Relaxed structures: SrPdAg4

In SrPdAg4, one Pd atom in 6 was replaced by Li, Zn or Pt. All runs used one cell of 36 atoms, in which the atoms and the lattice relaxed.

SrPdAg4 (P-6m2), relaxed in PBEsol:
{"group": "P-6m2", "cell": {"a": 5.56, "c": 4.516}, "sites": [["Ag", "1c", "1/3", "2/3", 0], ["Ag", "3k", 0.5009, 0.0017, 0.5], ["Pd", "1e", "2/3", "1/3", 0], ["Sr", "1a", 0, 0, 0]]}

SrPdAg4 (P-6m2), relaxed in r2SCAN+D3(BJ)-ATM:
{"group": "P-6m2", "cell": {"a": 5.595, "c": 4.547}, "sites": [["Ag", "1c", "1/3", "2/3", 0], ["Ag", "3k", 0.5009, 0.0018, 0.5], ["Pd", "1e", "2/3", "1/3", 0], ["Sr", "1a", 0, 0, 0]]}

SrPdAg4 (P-6m2), relaxed in HSE06:
{"group": "P-6m2", "cell": {"a": 5.67, "c": 4.605}, "sites": [["Ag", "1e", "2/3", "1/3", 0], ["Ag", "3k", 0.0021, 0.501, 0.5], ["Pd", "1c", "1/3", "2/3", 0], ["Sr", "1a", 0, 0, 0]]}

Li substituting for Pd in SrPdAg4 (P-6m2), 1 in 6, relaxed in r2SCAN:
{"group": "P-62m", "cell": {"a": 9.766, "c": 9.12}, "sites": [["Ag", "3f", 0, 0.3239, 0], ["Ag", "3g", 0, 0.3374, 0.5], ["Ag", "6i", 0, 0.1646, 0.2515], ["Ag", "12l", 0.1686, 0.4993, 0.2493], ["Li", "1a", 0, 0, 0], ["Pd", "1b", 0, 0, 0.5], ["Pd", "2c", "1/3", "2/3", 0], ["Pd", "2d", "1/3", "2/3", 0.5], ["Sr", "3f", 0, 0.6524, 0], ["Sr", "3g", 0, 0.6677, 0.5]]}

Li substituting for Pd in SrPdAg4 (P-6m2), 1 in 6, relaxed in PBEsol:
{"group": "P-62m", "cell": {"a": 9.651, "c": 9.03}, "sites": [["Ag", "3f", 0, 0.3262, 0], ["Ag", "3g", 0, 0.3367, 0.5], ["Ag", "6i", 0, 0.1647, 0.2511], ["Ag", "12l", 0.1685, 0.4993, 0.2494], ["Li", "1a", 0, 0, 0], ["Pd", "1b", 0, 0, 0.5], ["Pd", "2c", "1/3", "2/3", 0], ["Pd", "2d", "1/3", "2/3", 0.5], ["Sr", "3f", 0, 0.6537, 0], ["Sr", "3g", 0, 0.6674, 0.5]]}

Li substituting for Pd in SrPdAg4 (P-6m2), 1 in 6, relaxed in HSE06:
{"group": "P-62m", "cell": {"a": 9.851, "c": 9.215}, "sites": [["Ag", "3f", 0, 0.3235, 0], ["Ag", "3g", 0, 0.3377, 0.5], ["Ag", "6i", 0, 0.1645, 0.2519], ["Ag", "12l", 0.1689, 0.4992, 0.2492], ["Li", "1a", 0, 0, 0], ["Pd", "1b", 0, 0, 0.5], ["Pd", "2c", "1/3", "2/3", 0], ["Pd", "2d", "1/3", "2/3", 0.5], ["Sr", "3f", 0, 0.6503, 0], ["Sr", "3g", 0, 0.6679, 0.5]]}

Zn substituting for Pd in SrPdAg4 (P-6m2), 1 in 6, relaxed in r2SCAN:
{"group": "P-62m", "cell": {"a": 9.757, "c": 9.116}, "sites": [["Ag", "3f", 0, 0.672, 0], ["Ag", "3g", 0, 0.6681, 0.5], ["Ag", "6i", 0, 0.8356, 0.2476], ["Ag", "12l", 0.1682, 0.6683, 0.2502], ["Pd", "1b", 0, 0, 0.5], ["Pd", "2c", "1/3", "2/3", 0], ["Pd", "2d", "1/3", "2/3", 0.5], ["Sr", "3f", 0, 0.3442, 0], ["Sr", "3g", 0, 0.3342, 0.5], ["Zn", "1a", 0, 0, 0]]}

Zn substituting for Pd in SrPdAg4 (P-6m2), 1 in 6, relaxed in PBEsol:
{"group": "P-62m", "cell": {"a": 9.64, "c": 9.029}, "sites": [["Ag", "3f", 0, 0.3293, 0], ["Ag", "3g", 0, 0.3315, 0.5], ["Ag", "6i", 0, 0.1646, 0.2474], ["Ag", "12l", 0.1681, 0.4997, 0.2502], ["Pd", "1b", 0, 0, 0.5], ["Pd", "2c", "1/3", "2/3", 0], ["Pd", "2d", "1/3", "2/3", 0.5], ["Sr", "3f", 0, 0.6564, 0], ["Sr", "3g", 0, 0.6656, 0.5], ["Zn", "1a", 0, 0, 0]]}

Zn substituting for Pd in SrPdAg4 (P-6m2), 1 in 6, relaxed in HSE06:
{"group": "P-62m", "cell": {"a": 9.834, "c": 9.227}, "sites": [["Ag", "3f", 0, 0.6739, 0], ["Ag", "3g", 0, 0.6667, 0.5], ["Ag", "6i", 0, 0.8355, 0.2488], ["Ag", "12l", 0.1684, 0.6687, 0.25], ["Pd", "1b", 0, 0, 0.5], ["Pd", "2c", "1/3", "2/3", 0], ["Pd", "2d", "1/3", "2/3", 0.5], ["Sr", "3f", 0, 0.3468, 0], ["Sr", "3g", 0, 0.3336, 0.5], ["Zn", "1a", 0, 0, 0]]}

Pt substituting for Pd in SrPdAg4 (P-6m2), 1 in 6, relaxed in r2SCAN:
{"group": "P-62m", "cell": {"a": 9.738, "c": 9.125}, "sites": [["Ag", "3f", 0, 0.6624, 0], ["Ag", "3g", 0, 0.6688, 0.5], ["Ag", "6i", 0, 0.8339, 0.2491], ["Ag", "12l", 0.1674, 0.6661, 0.2505], ["Pd", "1b", 0, 0, 0.5], ["Pd", "2c", "1/3", "2/3", 0], ["Pd", "2d", "1/3", "2/3", 0.5], ["Pt", "1a", 0, 0, 0], ["Sr", "3f", 0, 0.3293, 0], ["Sr", "3g", 0, 0.3341, 0.5]]}

Pt substituting for Pd in SrPdAg4 (P-6m2), 1 in 6, relaxed in PBEsol:
{"group": "P-62m", "cell": {"a": 9.627, "c": 9.035}, "sites": [["Ag", "3f", 0, 0.6639, 0], ["Ag", "3g", 0, 0.6683, 0.5], ["Ag", "6i", 0, 0.8338, 0.2493], ["Ag", "12l", 0.1673, 0.6661, 0.2503], ["Pd", "1b", 0, 0, 0.5], ["Pd", "2c", "1/3", "2/3", 0], ["Pd", "2d", "1/3", "2/3", 0.5], ["Pt", "1a", 0, 0, 0], ["Sr", "3f", 0, 0.3306, 0], ["Sr", "3g", 0, 0.3339, 0.5]]}

Pt substituting for Pd in SrPdAg4 (P-6m2), 1 in 6, relaxed in r2SCAN+D3(BJ)-ATM:
{"group": "P-62m", "cell": {"a": 9.686, "c": 9.1}, "sites": [["Ag", "3f", 0, 0.3372, 0], ["Ag", "3g", 0, 0.3315, 0.5], ["Ag", "6i", 0, 0.1662, 0.2493], ["Ag", "12l", 0.1674, 0.5013, 0.2504], ["Pd", "1b", 0, 0, 0.5], ["Pd", "2c", "1/3", "2/3", 0], ["Pd", "2d", "1/3", "2/3", 0.5], ["Pt", "1a", 0, 0, 0], ["Sr", "3f", 0, 0.6702, 0], ["Sr", "3g", 0, 0.666, 0.5]]}

Pt substituting for Pd in SrPdAg4 (P-6m2), 1 in 6, relaxed in HSE06:
{"group": "P-62m", "cell": {"a": 9.815, "c": 9.211}, "sites": [["Ag", "3f", 0, 0.6628, 0], ["Ag", "3g", 0, 0.6695, 0.5], ["Ag", "6i", 0, 0.8342, 0.2485], ["Ag", "12l", 0.1675, 0.6661, 0.2505], ["Pd", "1b", 0, 0, 0.5], ["Pd", "2c", "1/3", "2/3", 0], ["Pd", "2d", "1/3", "2/3", 0.5], ["Pt", "1a", 0, 0, 0], ["Sr", "3f", 0, 0.3291, 0], ["Sr", "3g", 0, 0.3345, 0.5]]}
